Relaxed structures: I4/mmm ZrH2(101) on Fm-3m Au(111)

12 cells of ZrH2(101) on 16 of Au(111), with [010] along [3-41]; the film is strained by +0.4% and −2.1% in the plane and +0.8% along its normal. The learned potential PET-MAD placed the film on the substrate, for up to three pairs of terminations. DFT then relaxed up to 6 Å on each side of the interface, with the rest of the substrate held and the rest of the film rigid, and the same atoms of each slab alone.

The interface (80 Au, 96 H and 48 Zr atoms), relaxed in r2SCAN+rVV10:
224
Lattice="-2.9074 10.0714 0 -11.6294 0 0 0 0 34.56" pbc="T T F"
Au -11.628 1.676 6.535
Au -8.721 1.676 6.535
Au -5.813 1.676 6.535
Au -2.906 1.676 6.535
Au -10.174 4.194 6.535
Au -7.267 4.194 6.535
Au -4.359 4.194 6.535
Au -1.452 4.194 6.535
Au -11.628 6.712 6.535
Au -8.721 6.712 6.535
Au -5.813 6.712 6.535
Au -2.906 6.712 6.535
Au -13.082 9.229 6.535
Au -10.174 9.229 6.535
Au -7.267 9.229 6.535
Au -4.359 9.229 6.535
Au -10.176 2.514 8.963
Au -7.268 2.514 8.963
Au -4.361 2.514 8.963
Au -1.454 2.514 8.963
Au -11.629 5.032 8.963
Au -8.722 5.032 8.963
Au -5.814 5.032 8.963
Au -2.907 5.032 8.963
Au -13.083 7.55 8.963
Au -10.176 7.55 8.963
Au -7.268 7.55 8.963
Au -4.361 7.55 8.963
Au -11.629 10.067 8.963
Au -8.722 10.067 8.963
Au -5.814 10.067 8.963
Au -2.907 10.067 8.963
Au -10.176 0.839 11.334
Au -7.268 0.839 11.334
Au -4.361 0.839 11.334
Au -1.454 0.839 11.334
Au -11.629 3.357 11.334
Au -8.722 3.357 11.334
Au -5.815 3.357 11.334
Au -2.907 3.357 11.334
Au -13.083 5.875 11.334
Au -10.176 5.875 11.334
Au -7.268 5.875 11.334
Au -4.361 5.875 11.334
Au -11.629 8.393 11.334
Au -8.722 8.393 11.334
Au -5.815 8.393 11.334
Au -2.907 8.393 11.334
Au -11.597 1.725 13.65
Au -8.708 1.686 13.65
Au -1.421 4.253 13.613
Au -13.087 9.261 13.636
Au -5.735 1.615 13.728
Au -2.817 1.621 13.671
Au -4.453 4.109 13.654
Au -2.974 6.72 13.655
Au -11.632 6.805 13.742
Au -7.337 4.167 13.767
Au -10.201 4.281 13.763
Au -5.888 6.626 13.751
Au -8.745 6.732 13.84
Au -7.206 9.172 13.79
Au -4.361 9.177 13.76
Au -10.116 9.256 13.757
Au -2.993 4.916 15.86
Au -11.664 0.331 16.077
Au -7.267 2.173 16.053
Au -3.835 2.343 16.127
Au -10.007 2.595 16.112
Au -1.074 2.897 16.062
Au -13.578 7.911 16.053
Au -11.771 10.065 16.071
Au -5.458 0.084 16.235
Au -4.603 7.038 16.228
Au -6.025 4.529 16.256
Au -9.145 5.162 16.305
Au -11.997 5.687 16.284
Au -7.345 7.38 16.347
Au -10.177 7.89 16.292
Au -5.545 9.754 16.278
H -6.809 2.01 18.209
H -9.896 2.826 18.238
H -11.876 9.567 18.248
H -0.469 0.366 18.259
H -1.436 3.678 18.288
H -4.555 4.579 18.274
H -2.373 7.072 18.252
H -3.701 1.172 18.433
H -7.694 5.415 18.362
H -8.733 8.712 18.438
H -10.847 6.188 18.463
H -5.554 7.946 18.519
Zr -7.148 0.071 18.625
Zr -1.877 1.735 18.571
Zr -5.019 2.659 18.637
Zr -8.083 3.506 18.574
Zr -11.213 4.257 18.608
Zr -2.708 5.159 18.641
Zr -12.159 7.629 18.608
Zr -3.723 8.518 18.57
Zr -10.279 0.925 18.674
Zr -5.881 6.024 18.674
Zr -9.042 6.797 18.708
Zr -6.937 9.312 18.69
H -5.356 0.708 19.432
H -8.445 1.547 19.375
H -11.636 2.344 19.37
H -3.14 3.209 19.388
H -6.281 4.086 19.428
H -9.409 4.855 19.444
H -12.531 5.71 19.427
H -4.035 6.59 19.421
H -13.525 9.057 19.38
H -5.064 9.915 19.413
H -7.234 7.399 19.497
H -10.392 8.242 19.454
H -1.735 1.827 20.719
H -8.019 3.501 20.728
H -11.164 4.335 20.738
H -12.138 7.687 20.746
H -3.658 8.54 20.723
H -7.064 0.138 20.751
H -10.206 0.983 20.761
H -4.877 2.656 20.755
H -2.685 5.178 20.768
H -5.83 6.034 20.787
H -8.99 6.852 20.815
H -6.814 9.376 20.795
Zr -5.251 0.74 21.505
Zr -8.381 1.583 21.483
Zr -11.538 2.415 21.481
Zr -3.055 3.252 21.486
Zr -6.195 4.098 21.495
Zr -9.346 4.917 21.51
Zr -12.491 5.765 21.491
Zr -3.996 6.626 21.494
Zr -7.168 7.451 21.537
Zr -10.33 8.287 21.513
Zr -13.464 9.127 21.488
Zr -4.978 9.98 21.485
H -0.216 0.509 22.208
H -3.376 1.346 22.205
H -6.532 2.195 22.208
H -9.678 3.014 22.208
H -1.196 3.861 22.203
H -4.336 4.712 22.211
H -7.489 5.536 22.218
H -10.64 6.374 22.213
H -2.147 7.221 22.206
H -5.298 8.072 22.207
H -8.469 8.903 22.218
H -11.616 9.749 22.21
H -1.881 0.025 23.575
H -5.031 0.864 23.575
H -8.181 1.703 23.575
H -11.33 2.542 23.575
H -2.851 3.382 23.575
H -6 4.221 23.575
H -9.15 5.06 23.575
H -12.3 5.899 23.575
H -3.82 6.739 23.575
H -6.969 7.578 23.575
H -10.119 8.417 23.575
H -13.269 9.257 23.575
Zr -11.663 0.623 24.276
Zr -3.183 1.463 24.276
Zr -6.332 2.302 24.276
Zr -9.482 3.141 24.276
Zr -12.632 3.981 24.276
Zr -4.152 4.82 24.276
Zr -7.302 5.659 24.276
Zr -10.451 6.498 24.276
Zr -13.601 7.338 24.276
Zr -5.121 8.177 24.276
Zr -8.271 9.016 24.276
Zr -11.42 9.855 24.276
H -6.654 0.395 25.047
H -9.803 1.234 25.047
H -1.324 2.073 25.047
H -4.473 2.912 25.047
H -7.623 3.752 25.047
H -10.773 4.591 25.047
H -2.293 5.43 25.047
H -5.442 6.269 25.047
H -8.592 7.109 25.047
H -11.742 7.948 25.047
H -3.262 8.787 25.047
H -6.412 9.627 25.047
H -11.426 0.78 26.41
H -2.946 1.619 26.41
H -6.096 2.458 26.41
H -9.246 3.298 26.41
H -12.395 4.137 26.41
H -3.916 4.976 26.41
H -7.065 5.815 26.41
H -10.215 6.655 26.41
H -13.364 7.494 26.41
H -4.885 8.333 26.41
H -8.034 9.172 26.41
H -11.184 10.012 26.41
Zr -6.421 0.551 27.079
Zr -9.571 1.39 27.079
Zr -1.091 2.229 27.079
Zr -4.24 3.068 27.079
Zr -7.39 3.908 27.079
Zr -10.54 4.747 27.079
Zr -2.06 5.586 27.079
Zr -5.21 6.426 27.079
Zr -8.359 7.265 27.079
Zr -11.509 8.104 27.079
Zr -3.029 8.944 27.079
Zr -6.179 9.783 27.079
H -1.46 0.286 27.956
H -4.609 1.126 27.956
H -7.759 1.965 27.956
H -10.908 2.804 27.956
H -2.429 3.643 27.956
H -5.578 4.483 27.956
H -8.728 5.322 27.956
H -11.877 6.161 27.956
H -3.398 7.001 27.956
H -6.547 7.84 27.956
H -9.697 8.679 27.956
H -12.847 9.518 27.956

The strained slab of I4/mmm ZrH2(101) alone (96 H and 48 Zr atoms), relaxed in r2SCAN+rVV10:
144
Lattice="-2.9074 10.0714 0 -11.6294 0 0 0 0 24" pbc="T T F"
H -0.708 0.206 6.974
H -3.858 1.045 6.974
H -7.007 1.884 6.974
H -10.157 2.723 6.974
H -1.677 3.563 6.974
H -4.827 4.402 6.974
H -7.976 5.241 6.974
H -11.126 6.08 6.974
H -2.646 6.92 6.974
H -5.796 7.759 6.974
H -8.946 8.598 6.974
H -12.095 9.438 6.974
Zr -10.529 0.79 7.846
Zr -2.049 1.63 7.846
Zr -5.199 2.469 7.846
Zr -8.349 3.308 7.846
Zr -11.498 4.147 7.846
Zr -3.019 4.987 7.846
Zr -6.168 5.826 7.846
Zr -9.318 6.665 7.846
Zr -12.468 7.505 7.846
Zr -3.988 8.344 7.846
Zr -7.137 9.183 7.846
Zr -10.287 10.022 7.846
H -5.524 0.559 8.496
H -8.673 1.399 8.496
H -11.823 2.238 8.496
H -3.343 3.077 8.496
H -6.493 3.917 8.496
H -9.642 4.756 8.496
H -12.792 5.595 8.496
H -4.312 6.434 8.496
H -7.462 7.274 8.496
H -10.612 8.113 8.496
H -13.761 8.952 8.496
H -5.281 9.791 8.496
H -7.176 0.091 9.859
H -10.326 0.93 9.859
H -1.846 1.769 9.86
H -4.996 2.608 9.86
H -8.146 3.448 9.86
H -11.295 4.287 9.86
H -2.815 5.126 9.86
H -5.965 5.966 9.86
H -9.115 6.805 9.86
H -12.264 7.644 9.86
H -3.785 8.483 9.86
H -6.934 9.323 9.859
Zr -5.312 0.707 10.616
Zr -8.462 1.546 10.616
Zr -11.611 2.385 10.616
Zr -3.131 3.224 10.616
Zr -6.281 4.064 10.616
Zr -9.431 4.903 10.616
Zr -12.58 5.742 10.616
Zr -4.101 6.582 10.616
Zr -7.25 7.421 10.616
Zr -10.4 8.26 10.616
Zr -13.549 9.099 10.616
Zr -5.07 9.939 10.616
H -0.307 0.475 11.318
H -3.457 1.315 11.318
H -6.606 2.154 11.318
H -9.756 2.993 11.318
H -1.276 3.833 11.318
H -4.426 4.672 11.318
H -7.575 5.511 11.318
H -10.725 6.35 11.318
H -2.245 7.19 11.318
H -5.395 8.029 11.318
H -8.545 8.868 11.318
H -11.694 9.707 11.318
H -1.922 0.041 12.673
H -5.072 0.88 12.673
H -8.222 1.719 12.673
H -11.371 2.559 12.673
H -2.892 3.398 12.673
H -6.041 4.237 12.673
H -9.191 5.076 12.673
H -12.341 5.916 12.673
H -3.861 6.755 12.673
H -7.01 7.594 12.673
H -10.16 8.434 12.673
H -13.31 9.273 12.673
Zr -11.704 0.64 13.374
Zr -3.224 1.479 13.374
Zr -6.373 2.318 13.374
Zr -9.523 3.158 13.374
Zr -12.673 3.997 13.374
Zr -4.193 4.836 13.374
Zr -7.343 5.675 13.374
Zr -10.492 6.515 13.374
Zr -13.642 7.354 13.374
Zr -5.162 8.193 13.374
Zr -8.312 9.033 13.374
Zr -11.461 9.872 13.374
H -6.695 0.411 14.144
H -9.845 1.25 14.144
H -1.365 2.089 14.144
H -4.514 2.929 14.144
H -7.664 3.768 14.144
H -10.814 4.607 14.144
H -2.334 5.446 14.144
H -5.484 6.286 14.144
H -8.633 7.125 14.144
H -11.783 7.964 14.144
H -3.303 8.803 14.144
H -6.453 9.643 14.144
H -11.467 0.796 15.508
H -2.987 1.635 15.508
H -6.137 2.474 15.508
H -9.287 3.314 15.508
H -12.436 4.153 15.508
H -3.957 4.992 15.508
H -7.106 5.832 15.508
H -10.256 6.671 15.508
H -13.405 7.51 15.508
H -4.926 8.349 15.508
H -8.075 9.189 15.508
H -11.225 10.028 15.508
Zr -6.462 0.567 16.177
Zr -9.612 1.406 16.177
Zr -1.132 2.245 16.177
Zr -4.282 3.085 16.177
Zr -7.431 3.924 16.177
Zr -10.581 4.763 16.177
Zr -2.101 5.603 16.177
Zr -5.251 6.442 16.177
Zr -8.4 7.281 16.177
Zr -11.55 8.12 16.177
Zr -3.07 8.96 16.177
Zr -6.22 9.799 16.177
H -1.501 0.303 17.054
H -4.65 1.142 17.054
H -7.8 1.981 17.054
H -10.949 2.82 17.054
H -2.47 3.66 17.054
H -5.619 4.499 17.054
H -8.769 5.338 17.054
H -11.918 6.178 17.054
H -3.439 7.017 17.054
H -6.588 7.856 17.054
H -9.738 8.695 17.054
H -12.888 9.535 17.054
